Relaxed surfaces of ZrTi7N8 (Fm-3m)

Miller indices refer to the conventional cell with roughly a = 8.6 Å. A slab's termination, or an adsorbate's site, needn't be the most stable one. Unless it was free, the lattice is the bulk crystal's, which may come from another functional.

A (100) slab with N added as an adsorbate (N17Ti14Zr2), relaxed in RPBE with the first 16 atoms held:
33
Lattice="6.1166 0 0 0 6.1166 0 0 0 21.5389" pbc="T T F"
N 0 0 6.197
N 3.058 0 6.279
N 0 3.058 6.279
N 3.058 3.058 6.256
Ti 1.542 1.542 6.43
Ti 4.575 1.542 6.43
Ti 1.542 4.575 6.43
Ti 4.575 4.575 6.43
Zr 0 0 8.464
Ti 3.058 0 8.464
N 1.565 1.565 8.464
N 4.551 1.565 8.464
Ti 0 3.058 8.464
Ti 3.058 3.058 8.464
N 1.565 4.551 8.464
N 4.551 4.551 8.464
Ti 1.615 1.534 10.597
Ti 4.502 1.534 10.597
N 0 3.076 10.619
Ti 1.624 4.586 10.594
Ti 4.493 4.586 10.594
N 3.058 3.065 10.704
N 0 6.09 10.682
N 3.058 6.112 10.657
N 1.387 1.536 12.62
N 4.73 1.536 12.62
Ti 0 3.067 12.565
Ti 0 6.093 12.608
N 1.479 4.592 12.863
N 4.638 4.592 12.863
Ti 3.058 0.146 13.148
Zr 3.058 2.958 13.176
N 3.058 1.312 14.497

A (100) slab with N added as an adsorbate (N17Ti14Zr2), relaxed in RPBE with the first 16 atoms held:
33
Lattice="6.1166 0 0 0 6.1166 0 0 0 21.5389" pbc="T T F"
N 0 0 6.197
N 3.058 0 6.279
N 0 3.058 6.279
N 3.058 3.058 6.256
Ti 1.542 1.542 6.43
Ti 4.575 1.542 6.43
Ti 1.542 4.575 6.43
Ti 4.575 4.575 6.43
Zr 0 0 8.464
Ti 3.058 0 8.464
N 1.565 1.565 8.464
N 4.551 1.565 8.464
Ti 0 3.058 8.464
Ti 3.058 3.058 8.464
N 1.565 4.551 8.464
N 4.551 4.551 8.464
N 3.06 0.004 10.617
Ti 1.542 1.587 10.583
Ti 4.582 1.574 10.584
Ti 1.538 4.55 10.582
Ti 4.573 4.561 10.579
N 3.064 3.055 10.664
N 6.115 3.054 10.658
N 6.111 6.115 10.68
Ti 6.071 6.049 12.614
Ti 3.1 6.062 12.583
N 1.513 4.686 12.723
N 1.488 1.399 12.828
N 4.606 1.473 12.8
Ti 0.032 3.083 12.751
Zr 3.045 3.054 12.89
N 4.623 4.603 12.858
N 1.366 2.216 13.996

A (100) slab with N added as an adsorbate (N17Ti14Zr2), relaxed in RPBE with the first 16 atoms held:
33
Lattice="6.1166 0 0 0 6.1166 0 0 0 21.5389" pbc="T T F"
N 1.493 1.493 6.201
N 4.623 1.493 6.201
N 1.493 4.623 6.201
N 4.623 4.623 6.201
Zr 3.058 3.058 6.293
Ti 0 0 6.385
Ti 3.058 0 6.409
Ti 0 3.058 6.409
N 0 0 8.361
N 3.058 0 8.413
Ti 1.529 1.529 8.413
Ti 4.587 1.529 8.413
N 0 3.058 8.413
Ti 1.529 4.587 8.413
Ti 4.587 4.587 8.413
N 3.058 3.058 8.464
Ti 0.001 3.071 10.522
Ti 3.059 6.07 10.518
N 1.566 1.564 10.589
N 4.553 1.564 10.59
Ti 3.059 3.077 10.558
N 1.564 4.552 10.616
N 4.555 4.552 10.616
Zr 0.001 6.098 10.561
Ti 1.493 1.62 12.582
Ti 4.63 1.62 12.583
N 3.061 2.97 12.696
Ti 1.569 4.558 12.726
Ti 4.553 4.558 12.727
N 0.003 0.031 12.82
N 3.061 0.102 12.789
N 0.003 3.078 12.787
N 3.061 5.337 13.876

A (100) slab with N4Ti3Zr beyond the crystal's formula (N20Ti17Zr3), relaxed in r2SCAN:
40
Lattice="6.0591 0 0 0 6.0591 0 0 0 23.5689" pbc="T T F"
Zr 0 0 7.502
N 1.553 1.553 7.458
N 4.506 1.553 7.458
N 1.553 4.506 7.458
N 4.506 4.506 7.458
Ti 3.03 3.03 7.639
Ti 3.03 0 7.663
Ti 0 3.03 7.663
N 0 0 9.643
Ti 1.505 1.505 9.646
Ti 4.554 1.505 9.646
N 3.03 3.03 9.593
Ti 1.505 4.554 9.646
Ti 4.554 4.554 9.646
N 3.03 0 9.66
N 0 3.03 9.66
Ti 0 0 11.784
Ti 3.03 0 11.784
N 1.474 1.474 11.784
N 4.586 1.474 11.784
Ti 0 3.03 11.784
Zr 3.03 3.03 11.784
N 1.474 4.586 11.784
N 4.586 4.586 11.784
N 0 0 13.926
N 3.03 0 13.909
Ti 1.505 1.505 13.923
Ti 4.554 1.505 13.923
N 0 3.03 13.909
Ti 1.505 4.554 13.923
Ti 4.554 4.554 13.923
N 3.03 3.03 13.976
Ti 3.03 0 15.906
Ti 0 3.03 15.906
Ti 3.03 3.03 15.93
Zr 0 0 16.067
N 1.553 1.553 16.111
N 4.506 1.553 16.111
N 1.553 4.506 16.111
N 4.506 4.506 16.111

A (100) slab with N4Ti4 beyond the crystal's formula (N20Ti18Zr2), relaxed in r2SCAN:
40
Lattice="6.0591 0 0 0 6.0591 0 0 0 23.6733" pbc="T T F"
N 0 0 7.453
N 3.03 0 7.53
N 0 3.03 7.53
N 3.03 3.03 7.512
Ti 1.526 1.526 7.675
Ti 4.533 1.526 7.675
Ti 1.526 4.533 7.675
Ti 4.533 4.533 7.675
Zr 0 0 9.698
Ti 3.03 0 9.698
N 1.554 1.554 9.696
N 4.506 1.554 9.696
Ti 0 3.03 9.698
Ti 3.03 3.03 9.689
N 1.554 4.506 9.696
N 4.506 4.506 9.696
N 3.03 0 11.837
Ti 1.515 1.515 11.837
Ti 4.544 1.515 11.837
N 0 3.03 11.837
N 3.03 3.03 11.779
Ti 1.515 4.544 11.837
Ti 4.544 4.544 11.837
N 0 0 11.894
Ti 0 0 13.984
Ti 3.03 0 13.975
N 1.476 1.476 13.977
N 4.583 1.476 13.977
Ti 0 3.03 13.975
Zr 3.03 3.03 13.975
N 1.476 4.583 13.977
N 4.583 4.583 13.977
Ti 1.503 1.503 15.998
Ti 4.556 1.503 15.998
Ti 1.503 4.556 15.998
Ti 4.556 4.556 15.998
N 3.03 0 16.144
N 0 3.03 16.144
N 0 0 16.161
N 3.03 3.03 16.22

A (100) slab with N6Ti6Zr2 beyond the crystal's formula (N38Ti34Zr6), relaxed in r2SCAN:
78
Lattice="6.0591 0 0 0 12.1182 0 0 0 23.5689" pbc="T T F"
N 1.558 1.551 7.442
N 4.501 1.551 7.442
N 1.558 10.568 7.442
N 4.501 10.568 7.442
Zr 0 0 7.527
N 1.551 4.506 7.455
N 4.508 4.506 7.455
Zr 0 6.059 7.502
N 1.551 7.612 7.455
N 4.508 7.612 7.455
Ti 3.03 0 7.606
Ti 0 3.02 7.645
Ti 3.03 2.996 7.638
Ti 0 9.098 7.645
Ti 3.03 9.122 7.638
Ti 3.03 6.059 7.654
Ti 1.477 1.536 9.649
Ti 4.582 1.536 9.649
N 0 3.026 9.643
N 3.03 3.016 9.602
N 0 6.059 9.63
N 3.03 6.059 9.622
N 0 9.092 9.643
N 3.03 9.102 9.602
Ti 1.477 10.582 9.649
Ti 4.582 10.582 9.649
N 0 0 9.675
Ti 1.517 4.529 9.653
Ti 4.542 4.529 9.653
Ti 1.517 7.589 9.653
Ti 4.542 7.589 9.653
Ti 3.03 6.059 11.639
Ti 0 0 11.768
N 1.482 1.467 11.779
N 4.577 1.467 11.779
Ti 0 3.03 11.784
Zr 3.03 3.03 11.784
N 1.482 4.592 11.79
N 4.577 4.592 11.79
Ti 0 6.059 11.801
N 1.482 7.526 11.79
N 4.577 7.526 11.79
Ti 0 9.089 11.784
Zr 3.03 9.089 11.784
N 1.482 10.651 11.779
N 4.577 10.651 11.779
Ti 3.03 0 11.93
N 0 0 13.939
N 3.03 0 13.947
Ti 1.517 1.53 13.916
Ti 4.542 1.53 13.916
N 0 3.033 13.926
Ti 1.477 4.523 13.92
Ti 4.582 4.523 13.92
N 0 6.059 13.894
Ti 1.477 7.595 13.92
Ti 4.582 7.595 13.92
N 0 9.085 13.926
Ti 1.517 10.589 13.916
Ti 4.542 10.589 13.916
N 3.03 3.043 13.967
N 3.03 9.075 13.967
Ti 3.03 0 15.915
Ti 0 3.039 15.924
Ti 3.03 3.063 15.931
Ti 0 9.079 15.924
Ti 3.03 9.055 15.931
Zr 0 6.059 16.042
Ti 3.03 6.059 15.962
Zr 0 0 16.067
N 1.551 1.553 16.114
N 4.508 1.553 16.114
N 1.558 4.508 16.127
N 4.501 4.508 16.127
N 1.558 7.61 16.127
N 4.501 7.61 16.127
N 1.551 10.565 16.114
N 4.508 10.565 16.114

A (100) slab with Cl added as an adsorbate (ClN16Ti14Zr2), relaxed in RPBE with the first 16 atoms held:
33
Lattice="6.1166 0 0 0 6.1166 0 0 0 21.5389" pbc="T T F"
N 0 0 6.197
N 3.058 0 6.279
N 0 3.058 6.279
N 3.058 3.058 6.256
Ti 1.542 1.542 6.43
Ti 4.575 1.542 6.43
Ti 1.542 4.575 6.43
Ti 4.575 4.575 6.43
Zr 0 0 8.464
Ti 3.058 0 8.464
N 1.565 1.565 8.464
N 4.551 1.565 8.464
Ti 0 3.058 8.464
Ti 3.058 3.058 8.464
N 1.565 4.551 8.464
N 4.551 4.551 8.464
N 3.058 0 10.624
Ti 1.578 1.578 10.595
Ti 4.539 1.578 10.595
N 0 3.058 10.624
Ti 1.578 4.539 10.595
Ti 4.539 4.539 10.595
N 0 0 10.691
N 3.058 3.058 10.676
Ti 0 0 12.617
Ti 3.058 0 12.612
Ti 0 3.058 12.612
N 1.498 1.498 12.768
N 4.618 1.498 12.768
N 1.498 4.618 12.768
N 4.618 4.618 12.768
Zr 3.058 3.058 13.142
Cl 3.058 3.058 15.563

A (100) slab with Cl added as an adsorbate (ClN16Ti14Zr2), relaxed in RPBE with the first 16 atoms held:
33
Lattice="6.1166 0 0 0 6.1166 0 0 0 21.5389" pbc="T T F"
N 0 0 6.197
N 3.058 0 6.279
N 0 3.058 6.279
N 3.058 3.058 6.256
Ti 1.542 1.542 6.43
Ti 4.575 1.542 6.43
Ti 1.542 4.575 6.43
Ti 4.575 4.575 6.43
Zr 0 0 8.464
Ti 3.058 0 8.464
N 1.565 1.565 8.464
N 4.551 1.565 8.464
Ti 0 3.058 8.464
Ti 3.058 3.058 8.464
N 1.565 4.551 8.464
N 4.551 4.551 8.464
N 3.058 0 10.626
Ti 1.51 1.57 10.6
Ti 4.606 1.57 10.6
Ti 1.51 4.547 10.6
Ti 4.606 4.547 10.6
N 0 0 10.687
N 0 3.058 10.659
N 3.058 3.058 10.662
Ti 0 0 12.647
Ti 3.058 0 12.594
N 1.515 1.474 12.766
N 4.602 1.474 12.766
Zr 3.058 3.058 12.818
N 1.515 4.642 12.766
N 4.602 4.642 12.766
Ti 0 3.058 12.852
Cl 0 3.058 15.223
